Relaxed surfaces of Fe3BO6 (Pnma)

Miller indices refer to the conventional cell with roughly a = 10.0 Å, b = 8.5 Å, c = 4.5 Å. A slab's termination, or an adsorbate's site, needn't be the most stable one. Unless it was free, the lattice is the bulk crystal's, which may come from another functional.

A (100) slab with H added as an adsorbate (8 B, 24 Fe, 1 H and 48 O atoms, net moment 1 μB), relaxed in r2SCAN+U with the first 28 atoms held:
81
Lattice="-8.9486 0 0 -4.4743 -8.5494 0 0 0 23.5006" pbc="T T F"
O -12.367 -7.896 5.852
O -7.893 -7.901 5.853
O -7.902 -4.928 5.852
O -3.428 -4.923 5.854
O -7.871 -2.138 6.317
O -3.377 -2.137 6.327
Fe -11.578 -6.407 6.499
Fe -7.103 -6.412 6.498
Fe -8.923 -3.758 6.766
Fe -4.448 -3.751 6.769
Fe -8.919 -0.516 6.763
Fe -4.444 -0.522 6.764
O -5.725 -2.139 7.501
O -1.247 -2.138 7.538
O -10.032 -7.604 7.622
O -5.56 -7.603 7.622
O -10.041 -5.227 7.616
O -5.565 -5.227 7.617
B -7.147 -2.138 7.582
B -2.67 -2.139 7.599
B -9.414 -6.415 8.299
O -7.971 -6.412 8.322
B -4.94 -6.414 8.298
O -3.497 -6.412 8.323
O -7.766 -3.324 8.36
O -3.296 -3.324 8.371
O -7.766 -0.952 8.361
O -3.298 -0.952 8.372
Fe -11.266 -8.039 9.191
Fe -6.777 -8.009 9.226
Fe -11.278 -4.798 9.204
Fe -6.768 -4.812 9.225
Fe -9.059 -2.137 9.615
Fe -4.569 -2.136 9.636
O -10.011 -6.41 9.666
O -5.508 -6.411 9.686
O -5.657 -0.716 10.146
O -10.131 -3.566 10.15
O -5.667 -3.553 10.172
O -1.19 -0.715 10.164
O -12.235 -7.863 10.831
O -3.302 -4.96 10.846
O -7.767 -7.82 10.873
O -7.727 -5.035 10.894
Fe -8.928 -6.417 11.281
O -7.922 -2.139 11.31
O -3.44 -2.13 11.328
Fe -4.265 -6.43 11.47
Fe -6.663 -3.718 11.812
Fe -2.169 -3.719 11.801
Fe -6.643 -0.543 11.802
Fe -2.155 -0.527 11.817
O -10.093 -7.591 12.586
O -5.704 -7.505 12.645
O -10.103 -5.213 12.58
O -9.949 -2.091 12.684
B -8.505 -2.129 12.708
O -5.473 -2.133 12.684
B -4.029 -2.12 12.711
O -5.703 -5.211 12.808
B -6.415 -6.398 13.101
O -12.179 -6.401 13.275
B -10.764 -6.398 13.323
O -7.923 -3.357 13.348
O -3.414 -3.302 13.402
O -7.844 -0.996 13.402
O -3.421 -0.923 13.367
O -7.623 -6.416 13.706
Fe -8.984 -8.004 14.242
Fe -9.047 -4.743 14.254
Fe -4.49 -4.665 14.361
Fe -4.378 -7.936 14.464
Fe -6.385 -2.06 14.499
Fe -1.849 -2.015 14.544
O -10.101 -6.393 14.617
O -10.034 -3.559 15.16
O -5.682 -3.589 15.177
O -5.519 -0.623 15.163
O -1.197 -0.508 15.211
O -4.478 -6.177 15.532
H -5.035 -6.11 16.313

A (100) slab with H added as an adsorbate (8 B, 24 Fe, 1 H and 48 O atoms, net moment 1 μB), relaxed in r2SCAN+U with the first 28 atoms held:
81
Lattice="-8.9486 0 0 -4.4743 -8.5494 0 0 0 23.5006" pbc="T T F"
O -12.367 -7.896 5.852
O -7.893 -7.901 5.853
O -7.902 -4.928 5.852
O -3.428 -4.923 5.854
O -7.871 -2.138 6.317
O -3.377 -2.137 6.327
Fe -11.578 -6.407 6.499
Fe -7.103 -6.412 6.498
Fe -8.923 -3.758 6.766
Fe -4.448 -3.751 6.769
Fe -8.919 -0.516 6.763
Fe -4.444 -0.522 6.764
O -5.725 -2.139 7.501
O -1.247 -2.138 7.538
O -10.032 -7.604 7.622
O -5.56 -7.603 7.622
O -10.041 -5.227 7.616
O -5.565 -5.227 7.617
B -7.147 -2.138 7.582
B -2.67 -2.139 7.599
B -9.414 -6.415 8.299
O -7.971 -6.412 8.322
B -4.94 -6.414 8.298
O -3.497 -6.412 8.323
O -7.766 -3.324 8.36
O -3.296 -3.324 8.371
O -7.766 -0.952 8.361
O -3.298 -0.952 8.372
Fe -11.274 -8.035 9.204
Fe -6.769 -8.002 9.227
Fe -11.278 -4.795 9.209
Fe -6.769 -4.823 9.225
Fe -9.043 -2.128 9.62
Fe -4.556 -2.148 9.639
O -10.002 -6.413 9.675
O -5.537 -6.413 9.652
O -10.094 -3.564 10.149
O -5.67 -3.552 10.184
O -5.619 -0.717 10.15
O -1.196 -0.723 10.189
O -12.236 -7.931 10.833
O -3.29 -4.89 10.839
O -7.731 -7.797 10.923
O -7.731 -5.029 10.921
Fe -8.933 -6.413 11.289
Fe -4.291 -6.414 11.439
O -7.901 -2.162 11.365
O -3.423 -2.114 11.371
Fe -6.642 -3.736 11.82
Fe -2.144 -3.737 11.781
Fe -6.623 -0.539 11.78
Fe -2.167 -0.537 11.824
O -10.09 -7.602 12.635
O -10.087 -5.226 12.633
O -5.444 -2.176 12.724
O -9.921 -2.103 12.723
B -8.479 -2.124 12.743
O -5.72 -7.58 12.844
O -5.72 -5.246 12.836
B -4.003 -2.15 12.75
B -6.425 -6.411 13.176
O -12.155 -6.41 13.395
B -10.745 -6.413 13.387
O -7.868 -3.315 13.445
O -3.365 -3.334 13.428
O -3.396 -0.961 13.448
O -7.847 -0.94 13.42
O -7.637 -6.409 13.767
Fe -9.022 -8.056 14.277
Fe -4.409 -8.043 14.323
Fe -9.013 -4.775 14.271
Fe -4.401 -4.788 14.318
Fe -6.32 -2.191 14.528
Fe -1.846 -2.095 14.528
O -10.061 -6.413 14.681
O -5.537 -3.686 15.199
O -10.025 -3.596 15.187
O -5.566 -0.683 15.19
O -1.063 -0.6 15.205
O -4.649 -6.413 15.432
H -5.278 -6.398 16.159

A (100) slab with H added as an adsorbate (8 B, 24 Fe, 1 H and 48 O atoms, net moment 1 μB), relaxed in r2SCAN+U with the first 28 atoms held:
81
Lattice="-8.9486 0 0 -4.4743 -8.5494 0 0 0 23.5006" pbc="T T F"
O -12.367 -7.896 5.852
O -7.893 -7.901 5.853
O -7.902 -4.928 5.852
O -3.428 -4.923 5.854
O -7.871 -2.138 6.317
O -3.377 -2.137 6.327
Fe -11.578 -6.407 6.499
Fe -7.103 -6.412 6.498
Fe -8.923 -3.758 6.766
Fe -4.448 -3.751 6.769
Fe -8.919 -0.516 6.763
Fe -4.444 -0.522 6.764
O -5.725 -2.139 7.501
O -1.247 -2.138 7.538
O -10.032 -7.604 7.622
O -5.56 -7.603 7.622
O -10.041 -5.227 7.616
O -5.565 -5.227 7.617
B -7.147 -2.138 7.582
B -2.67 -2.139 7.599
B -9.414 -6.415 8.299
O -7.971 -6.412 8.322
B -4.94 -6.414 8.298
O -3.497 -6.412 8.323
O -7.766 -3.324 8.36
O -3.296 -3.324 8.371
O -7.766 -0.952 8.361
O -3.298 -0.952 8.372
Fe -11.262 -8.035 9.18
Fe -6.783 -8.011 9.229
Fe -11.266 -4.794 9.202
Fe -6.775 -4.807 9.23
Fe -4.568 -2.153 9.635
Fe -9.058 -2.133 9.618
O -10.005 -6.411 9.668
O -5.512 -6.41 9.689
O -5.649 -0.722 10.125
O -10.125 -3.563 10.15
O -5.676 -3.555 10.185
O -1.194 -0.716 10.171
O -12.239 -7.863 10.811
O -3.306 -4.949 10.826
O -7.747 -7.806 10.892
O -7.747 -5.016 10.893
Fe -8.933 -6.406 11.317
O -7.927 -2.14 11.325
O -3.439 -2.13 11.326
Fe -4.274 -6.416 11.412
Fe -2.132 -3.754 11.816
Fe -6.683 -3.722 11.831
Fe -6.632 -0.551 11.769
Fe -2.189 -0.561 11.812
O -10.106 -7.637 12.569
O -10.126 -5.271 12.556
O -5.683 -7.56 12.712
O -5.472 -2.159 12.68
B -4.028 -2.151 12.708
O -9.946 -2.108 12.702
B -8.504 -2.107 12.724
O -5.725 -5.258 12.771
B -6.447 -6.433 13.084
O -12.214 -6.424 13.239
B -10.773 -6.415 13.31
O -3.417 -3.361 13.354
O -7.864 -3.245 13.43
O -3.424 -0.974 13.405
O -7.879 -0.891 13.36
O -7.67 -6.467 13.623
Fe -9.068 -8.029 14.257
Fe -4.398 -8.006 14.293
Fe -4.432 -4.75 14.303
Fe -9.058 -4.723 14.373
Fe -6.359 -2.178 14.501
O -10.182 -6.47 14.608
Fe -1.873 -2.044 14.556
O -5.583 -3.685 15.167
O -5.567 -0.704 15.17
O -1.106 -0.485 15.152
O -10.147 -3.506 15.277
O -4.566 -6.372 15.4
H -5.166 -6.37 16.151

A (100) slab with H added as an adsorbate (8 B, 24 Fe, 1 H and 48 O atoms, net moment 1 μB), relaxed in r2SCAN+U with the first 28 atoms held:
81
Lattice="-8.9486 0 0 -4.4743 -8.5494 0 0 0 23.5006" pbc="T T F"
O -12.367 -7.896 5.852
O -7.893 -7.901 5.853
O -7.902 -4.928 5.852
O -3.428 -4.923 5.854
O -7.871 -2.138 6.317
O -3.377 -2.137 6.327
Fe -11.578 -6.407 6.499
Fe -7.103 -6.412 6.498
Fe -8.923 -3.758 6.766
Fe -4.448 -3.751 6.769
Fe -8.919 -0.516 6.763
Fe -4.444 -0.522 6.764
O -5.725 -2.139 7.501
O -1.247 -2.138 7.538
O -10.032 -7.604 7.622
O -5.56 -7.603 7.622
O -10.041 -5.227 7.616
O -5.565 -5.227 7.617
B -7.147 -2.138 7.582
B -2.67 -2.139 7.599
B -9.414 -6.415 8.299
O -7.971 -6.412 8.322
B -4.94 -6.414 8.298
O -3.497 -6.412 8.323
O -7.766 -3.324 8.36
O -3.296 -3.324 8.371
O -7.766 -0.952 8.361
O -3.298 -0.952 8.372
Fe -11.252 -8.02 9.213
Fe -6.797 -8.021 9.211
Fe -11.253 -4.811 9.213
Fe -6.8 -4.807 9.193
Fe -9.054 -2.133 9.618
Fe -4.562 -2.132 9.641
O -9.988 -6.413 9.683
O -5.527 -6.412 9.676
O -5.654 -3.56 10.135
O -10.137 -3.554 10.153
O -5.659 -0.72 10.158
O -1.192 -0.715 10.155
O -12.252 -7.836 10.846
O -7.775 -4.982 10.838
O -7.773 -7.846 10.86
O -3.286 -4.999 10.857
Fe -4.399 -6.415 11.327
O -7.902 -2.139 11.316
Fe -8.834 -6.419 11.442
O -3.438 -2.13 11.351
Fe -2.161 -3.754 11.8
Fe -6.645 -3.742 11.756
Fe -6.622 -0.491 11.811
Fe -2.171 -0.535 11.8
O -10.153 -7.564 12.629
O -5.657 -7.582 12.608
O -5.618 -5.203 12.601
O -10.15 -5.206 12.68
B -3.999 -2.155 12.744
O -9.921 -2.129 12.68
B -8.481 -2.112 12.688
O -5.446 -2.128 12.721
B -6.289 -6.374 13.353
O -7.703 -6.328 13.356
O -3.385 -3.364 13.383
O -7.849 -3.306 13.397
O -7.865 -0.929 13.364
B -10.733 -6.439 13.461
O -3.365 -1.003 13.458
O -12.165 -6.423 13.589
Fe -4.507 -7.999 14.221
Fe -8.997 -4.803 14.249
Fe -4.473 -4.829 14.215
Fe -8.866 -8.024 14.29
Fe -6.393 -2.274 14.454
Fe -1.811 -2.112 14.507
O -5.617 -6.392 14.645
O -9.996 -6.424 14.716
O -9.972 -3.595 15.176
O -5.483 -3.64 15.171
O -1.023 -0.625 15.17
O -5.73 -0.723 15.365
H -5.466 -0.896 16.274

A (100) slab (8 B, 24 Fe and 48 O atoms), relaxed in r2SCAN+U with the first 28 atoms held:
80
Lattice="-8.9486 0 0 -4.4743 -8.5494 0 0 0 23.5006" pbc="T T F"
O -12.367 -7.896 5.852
O -7.893 -7.901 5.853
O -7.902 -4.928 5.852
O -3.428 -4.923 5.854
O -7.871 -2.138 6.317
O -3.377 -2.137 6.327
Fe -11.578 -6.407 6.499
Fe -7.103 -6.412 6.498
Fe -8.923 -3.758 6.766
Fe -4.448 -3.751 6.769
Fe -8.919 -0.516 6.763
Fe -4.444 -0.522 6.764
O -5.725 -2.139 7.501
O -1.247 -2.138 7.538
O -10.032 -7.604 7.622
O -5.56 -7.603 7.622
O -10.041 -5.227 7.616
O -5.565 -5.227 7.617
B -7.147 -2.138 7.582
B -2.67 -2.139 7.599
B -9.414 -6.415 8.299
O -7.971 -6.412 8.322
B -4.94 -6.414 8.298
O -3.497 -6.412 8.323
O -7.766 -3.324 8.36
O -3.296 -3.324 8.371
O -7.766 -0.952 8.361
O -3.298 -0.952 8.372
Fe -11.262 -8.021 9.206
Fe -6.789 -8.018 9.21
Fe -11.264 -4.809 9.21
Fe -6.789 -4.806 9.207
Fe -9.055 -2.138 9.615
Fe -4.57 -2.137 9.631
O -9.992 -6.412 9.682
O -5.519 -6.412 9.682
O -10.136 -3.562 10.148
O -5.661 -3.559 10.145
O -5.662 -0.718 10.147
O -1.187 -0.715 10.149
O -12.243 -7.834 10.85
O -7.769 -7.834 10.854
O -7.768 -4.99 10.852
O -3.295 -4.989 10.855
O -7.913 -2.138 11.315
O -3.436 -2.138 11.321
Fe -8.854 -6.412 11.377
Fe -4.38 -6.413 11.378
Fe -6.642 -3.742 11.79
Fe -2.165 -3.743 11.793
Fe -6.644 -0.531 11.79
Fe -2.167 -0.53 11.794
O -10.136 -7.599 12.633
O -5.661 -7.597 12.634
O -10.136 -5.227 12.635
O -5.663 -5.225 12.634
O -9.935 -2.139 12.678
B -8.491 -2.135 12.699
O -5.459 -2.139 12.678
B -4.016 -2.136 12.705
B -10.759 -6.413 13.409
B -6.284 -6.411 13.409
O -7.865 -3.322 13.382
O -3.39 -3.323 13.386
O -7.873 -0.946 13.374
O -3.397 -0.947 13.38
O -12.182 -6.412 13.478
O -7.707 -6.411 13.48
Fe -8.989 -8.033 14.237
Fe -4.51 -8.031 14.236
Fe -8.98 -4.798 14.233
Fe -4.508 -4.796 14.233
Fe -6.33 -2.143 14.5
Fe -1.85 -2.141 14.503
O -10.045 -6.414 14.678
O -5.568 -6.413 14.677
O -10 -3.626 15.147
O -5.53 -3.625 15.148
O -5.543 -0.652 15.147
O -1.059 -0.653 15.149
